Relaxed point defects in InAl7Sb8 (Pmn21)

Each is one defect in a periodic cell, named by the atoms that it adds and removes. Nearby atoms may have rearranged, and its site needn't be the most stable one. Unless it was free, the lattice is the bulk crystal's, which may come from another functional.

One interstitial H atom (Al56HIn8Sb64, charge +1), loosely relaxed in HSE06:
129
Lattice="-8.7729 0 6.1918 8.7729 0 6.1918 0 35.1188 0" pbc="T T T"
In 0 1.2 0.003
Al 0.008 14.309 0.012
Sb -2.175 9.979 1.537
Sb -2.185 14.307 1.546
Sb 2.178 18.632 1.544
Sb 2.155 22.953 1.542
Sb 2.154 27.278 1.534
Sb -2.186 1.24 1.709
Sb 2.188 1.247 1.705
In -2.311 33.906 3.04
Al -2.221 3.503 3.092
Al 2.235 3.508 3.092
Al -2.173 7.825 3.098
Al 2.215 7.827 3.099
Al -2.178 12.147 3.102
Al 2.21 12.147 3.103
Al -2.196 16.471 3.107
Al 2.191 16.471 3.107
Al -2.223 20.79 3.107
Al 2.164 20.79 3.107
Al -2.236 25.109 3.1
Al 2.151 25.11 3.099
Al -2.236 29.427 3.096
Al 2.165 29.427 3.095
In 2.274 33.927 3.058
Sb 0.007 3.611 4.55
Sb -4.377 3.544 4.632
Sb 4.391 3.544 4.632
Sb -4.364 7.828 4.632
Sb 4.406 7.829 4.633
Sb 0.021 7.858 4.63
Sb 4.402 12.15 4.638
Sb -4.369 12.15 4.637
Sb 0.016 12.16 4.635
Sb -4.389 16.469 4.641
Sb -0.003 16.47 4.64
Sb 4.384 16.47 4.641
Sb -4.415 20.798 4.643
Sb -0.029 20.79 4.641
Sb 4.356 20.798 4.642
Sb -4.426 25.124 4.637
Sb -0.042 25.097 4.632
Sb 4.342 25.122 4.636
Sb -4.419 29.447 4.629
Sb -0.035 29.373 4.612
Sb 4.349 29.444 4.625
Sb -0.028 33.544 4.605
Sb -4.42 33.867 4.82
Sb 4.395 33.869 4.819
H -0.096 34.871 5.728
In -4.411 1.208 6.167
In 4.418 1.209 6.168
Al -8.756 5.665 6.19
Al -4.365 5.69 6.208
Al 0.017 5.722 6.196
Al 4.398 5.69 6.209
Al -8.753 9.992 6.199
Al -4.364 9.995 6.196
Al 0.02 10.014 6.201
Al 4.405 9.995 6.197
Al -4.378 14.311 6.204
Al 0.008 14.316 6.205
Al 4.394 14.311 6.204
Al -4.401 18.632 6.202
Al -0.015 18.629 6.203
Al 4.371 18.632 6.202
Al 8.758 18.633 6.201
Al -0.039 22.942 6.204
Al -4.424 22.957 6.201
Al 4.346 22.956 6.201
Al 8.734 22.959 6.2
Al -0.04 27.234 6.205
Al -4.424 27.278 6.199
Al 4.343 27.277 6.198
Al 8.732 27.284 6.196
Al -0.03 31.451 6.241
Al -4.412 31.592 6.194
Al 4.352 31.588 6.187
Al 8.747 31.608 6.204
In 0.005 1.654 6.484
Sb -6.565 5.657 7.722
Sb -2.171 5.653 7.729
Sb 2.204 5.651 7.731
Sb 6.598 5.653 7.722
Sb -6.558 9.98 7.728
Sb -2.174 9.98 7.733
Sb 2.213 9.979 7.733
Sb -6.571 14.307 7.738
Sb -2.185 14.306 7.739
Sb 2.202 14.306 7.739
Sb -2.208 18.632 7.737
Sb 2.178 18.632 7.737
Sb 6.565 18.632 7.736
Sb -2.232 22.952 7.737
Sb 2.155 22.953 7.737
Sb 6.541 22.953 7.734
Sb -2.233 27.277 7.736
Sb 2.154 27.276 7.736
Sb 6.538 27.277 7.727
Sb -6.599 31.58 7.706
Sb -2.229 31.574 7.714
Sb 2.174 31.573 7.712
Sb 6.539 31.567 7.692
Sb -2.276 1.225 7.944
Sb 2.279 1.22 7.944
Al -2.2 3.513 9.315
Al 2.214 3.51 9.314
Al -2.171 7.825 9.296
Al 2.211 7.825 9.297
Al -2.178 12.146 9.297
Al 2.21 12.146 9.297
Al -2.196 16.471 9.3
Al 2.19 16.47 9.3
Al -2.223 20.79 9.301
Al 2.164 20.79 9.301
Al -2.237 25.109 9.296
Al 2.152 25.109 9.297
Al -2.227 29.429 9.301
Al 2.16 29.429 9.3
In -2.181 33.881 9.307
In 2.157 33.877 9.309
Sb 0.007 3.513 10.803
Sb 0.02 7.824 10.83
Sb 0.016 12.147 10.83
Sb -0.003 16.469 10.834
Sb -0.029 20.8 10.834
Sb -0.043 25.126 10.828
Sb -0.033 29.459 10.826
Sb -0.013 33.875 11.017

One interstitial H atom (Al56HIn8Sb64, atomic moments summing to 0.5 μB), relaxed in HSE06:
129
Lattice="-8.7729 0 6.1918 8.7729 0 6.1918 0 35.1188 0" pbc="T T T"
In -0.01 1.16 0.036
Al -0.003 5.628 0.003
Al -0.002 9.967 0.001
Al -0.003 14.312 0.002
Al -0.004 18.661 0.003
Al -0.006 23.007 0.015
Sb -2.194 18.663 1.548
Sb 2.136 27.313 1.574
Sb 2.132 31.609 1.561
Sb -2.207 1.204 1.728
Sb 2.221 1.236 1.674
Al -2.121 29.478 2.998
Al -2.194 3.459 3.121
Al 2.195 3.468 3.108
Al -2.193 7.787 3.098
Al 2.193 7.79 3.096
Al -2.195 12.137 3.097
Al 2.193 12.137 3.095
Al -2.194 16.488 3.1
Al 2.193 16.484 3.098
Al -2.196 20.838 3.106
Al 2.193 20.827 3.1
Al 2.188 25.138 3.106
Al -2.259 25.176 3.139
Al 2.137 29.473 3.139
In 2.197 33.955 3.106
In -2.299 33.907 3.174
Sb -4.386 29.482 4.344
Sb -4.385 3.466 4.626
Sb 0.008 3.479 4.625
Sb 4.388 3.501 4.615
Sb -4.387 7.79 4.638
Sb 0.001 7.797 4.636
Sb 4.386 7.797 4.638
Sb -4.388 12.142 4.638
Sb 0 12.139 4.638
Sb 4.385 12.14 4.638
Sb -4.387 16.501 4.64
Sb 0 16.486 4.64
Sb 4.385 16.486 4.641
Sb 0.002 20.835 4.643
Sb 4.385 20.826 4.639
Sb -4.388 20.869 4.645
Sb -0.02 25.146 4.615
Sb 4.384 25.155 4.634
Sb 4.385 29.486 4.599
Sb -4.389 25.365 4.747
Sb -0.038 29.485 4.658
Sb -0.021 33.889 4.765
Sb 4.384 33.881 4.799
Sb -4.391 33.617 4.966
In -4.384 1.069 6.126
In 0.012 1.16 6.228
In 4.389 1.19 6.209
Al -4.385 5.617 6.2
Al 0.005 5.628 6.194
Al 4.387 5.634 6.207
Al -4.388 9.965 6.191
Al 0 9.967 6.193
Al 4.385 9.968 6.193
Al -4.388 14.319 6.192
Al 0 14.312 6.193
Al 4.385 14.312 6.195
Al -4.388 18.681 6.196
Al 0.001 18.661 6.194
Al 4.385 18.658 6.2
Al 0.002 23.006 6.207
Al 4.385 22.993 6.202
Al -4.389 23.084 6.17
Al -0.013 27.298 6.178
Al 4.384 27.336 6.179
Al 4.383 31.622 6.194
Al -8.768 31.664 6.188
Al -0.011 31.664 6.188
Al -4.388 27.85 6.467
Al -4.389 31.032 6.509
H -4.391 29.448 7.358
Sb -6.581 5.622 7.725
Sb -2.189 5.622 7.725
Sb 2.192 5.613 7.734
Sb 6.583 5.615 7.733
Sb -6.58 9.964 7.733
Sb -2.195 9.964 7.733
Sb 2.193 9.963 7.735
Sb 6.578 9.963 7.735
Sb -6.581 14.312 7.733
Sb -2.195 14.312 7.733
Sb 2.192 14.313 7.737
Sb 6.578 14.313 7.737
Sb -6.582 18.657 7.734
Sb -2.194 18.657 7.734
Sb 2.191 18.663 7.74
Sb -6.573 22.989 7.723
Sb -2.204 22.989 7.724
Sb 2.201 23.008 7.746
Sb 6.568 23.01 7.746
Sb 2.179 27.287 7.688
Sb 6.59 27.287 7.688
Sb 2.18 31.647 7.673
Sb 6.587 31.65 7.674
Sb -2.14 27.311 7.766
Sb -2.138 31.612 7.752
Sb -2.218 1.234 7.868
Sb 2.21 1.205 7.918
Al 2.117 29.476 9.192
Al -2.194 3.469 9.3
Al 2.194 3.458 9.315
Al -2.194 7.79 9.288
Al 2.193 7.787 9.29
Al -2.195 12.137 9.287
Al 2.192 12.137 9.289
Al -2.195 16.484 9.29
Al 2.191 16.488 9.292
Al -2.196 20.827 9.291
Al 2.193 20.837 9.299
Al -2.193 25.137 9.299
Al 2.256 25.175 9.329
Al -2.143 29.473 9.327
In -2.199 33.955 9.302
In 2.296 33.906 9.36
Sb -0.007 3.479 10.817
Sb -0.001 7.797 10.828
Sb -0.002 12.139 10.83
Sb -0.003 16.486 10.832
Sb -0.005 20.834 10.835
Sb 0.017 25.146 10.805
Sb 0.032 29.486 10.848
Sb 0.021 33.889 10.957
Al 0.008 27.299 12.368

One interstitial H atom (Al56HIn8Sb64, charge -1), relaxed in HSE06:
129
Lattice="-8.7729 0 6.1918 8.7729 0 6.1918 0 35.1188 0" pbc="T T T"
In -0.006 1.155 0.049
Al -0.002 5.626 0.002
Al -0.004 23.009 0.014
Sb -2.202 23.004 1.554
Sb 2.141 27.318 1.577
Sb 2.132 31.622 1.566
Sb -2.209 1.208 1.731
Sb 2.228 1.248 1.678
Al -2.136 29.48 3.005
Al -2.195 3.458 3.121
Al 2.192 3.467 3.113
Al -2.194 7.785 3.096
Al 2.193 7.788 3.095
Al -2.194 12.135 3.094
Al 2.192 12.136 3.093
Al -2.194 16.486 3.096
Al 2.193 16.484 3.095
Al -2.197 20.835 3.099
Al 2.192 20.83 3.096
Al 2.188 25.143 3.099
Al -2.276 25.167 3.146
Al 2.136 29.479 3.133
In 2.198 33.956 3.107
In -2.305 33.906 3.185
Sb -4.386 29.493 4.372
Sb -4.387 3.479 4.626
Sb 0.004 3.481 4.629
Sb 4.386 3.505 4.619
Sb -4.387 7.792 4.637
Sb 0 7.799 4.636
Sb 4.386 7.799 4.637
Sb -4.387 12.138 4.636
Sb 0 12.138 4.636
Sb 4.385 12.139 4.636
Sb -4.387 16.487 4.64
Sb 0 16.481 4.638
Sb 4.386 16.481 4.639
Sb -4.387 20.844 4.642
Sb 0 20.83 4.642
Sb 4.386 20.821 4.637
Sb -0.023 25.146 4.613
Sb 4.384 25.154 4.636
Sb 4.385 29.491 4.601
Sb -0.04 29.489 4.661
Sb -4.388 25.349 4.774
Sb -0.019 33.899 4.765
Sb 4.384 33.885 4.802
Sb -4.388 33.638 4.986
In -4.386 1.074 6.116
Al -4.388 23.071 6.144
In 0.006 1.156 6.241
In 4.387 1.185 6.214
Al -4.387 5.617 6.2
Al 0.001 5.626 6.193
Al 4.386 5.631 6.206
Al -4.388 9.963 6.188
Al -0.001 9.965 6.191
Al 4.385 9.966 6.19
Al 8.771 9.965 6.191
Al -4.387 14.313 6.189
Al -0.001 14.311 6.19
Al 4.385 14.311 6.191
Al 8.771 14.311 6.19
Al -4.387 18.673 6.19
Al 0 18.661 6.191
Al 4.385 18.659 6.195
Al 8.771 18.661 6.191
Al 0.001 23.009 6.206
Al 4.385 22.995 6.2
Al -0.011 27.3 6.184
Al 4.385 27.341 6.182
Al 4.384 31.622 6.2
Al -8.769 31.672 6.191
Al -0.009 31.671 6.191
Al -4.388 27.832 6.429
Al -4.389 31.054 6.496
H -4.391 29.455 7.343
Sb -6.582 5.625 7.728
Sb -2.191 5.625 7.727
Sb 2.189 5.619 7.732
Sb 6.583 5.619 7.732
Sb -6.58 9.965 7.732
Sb -2.195 9.965 7.732
Sb 2.193 9.963 7.733
Sb 6.578 9.963 7.733
Sb -6.58 14.308 7.732
Sb -2.194 14.309 7.732
Sb 2.193 14.309 7.734
Sb 6.579 14.309 7.734
Sb -6.581 18.651 7.734
Sb -2.194 18.651 7.734
Sb 2.191 18.654 7.736
Sb 6.58 18.654 7.736
Sb -6.567 22.983 7.721
Sb -2.209 22.984 7.721
Sb 2.199 23.003 7.746
Sb 2.181 27.286 7.7
Sb 6.588 27.285 7.699
Sb 2.179 31.65 7.682
Sb 6.589 31.653 7.682
Sb -2.146 27.316 7.768
Sb -2.137 31.624 7.757
Sb -2.229 1.247 7.872
Sb 2.209 1.21 7.922
Al 2.132 29.479 9.201
Al -2.194 3.467 9.305
Al 2.193 3.458 9.314
Al -2.194 7.788 9.287
Al 2.192 7.785 9.288
Al -2.195 12.136 9.285
Al 2.192 12.135 9.285
Al -2.194 16.484 9.287
Al 2.193 16.485 9.288
Al -2.194 20.831 9.287
Al 2.195 20.835 9.292
Al -2.193 25.143 9.293
Al 2.272 25.167 9.337
Al -2.141 29.479 9.322
In -2.2 33.956 9.302
In 2.306 33.907 9.371
Sb -0.006 3.48 10.822
Sb -0.001 7.799 10.827
Sb -0.002 12.138 10.828
Sb -0.001 16.481 10.83
Sb -0.003 20.83 10.833
Sb 0.02 25.145 10.804
Sb 0.033 29.489 10.853
Sb 0.021 33.898 10.954
Al 0.007 27.3 12.375
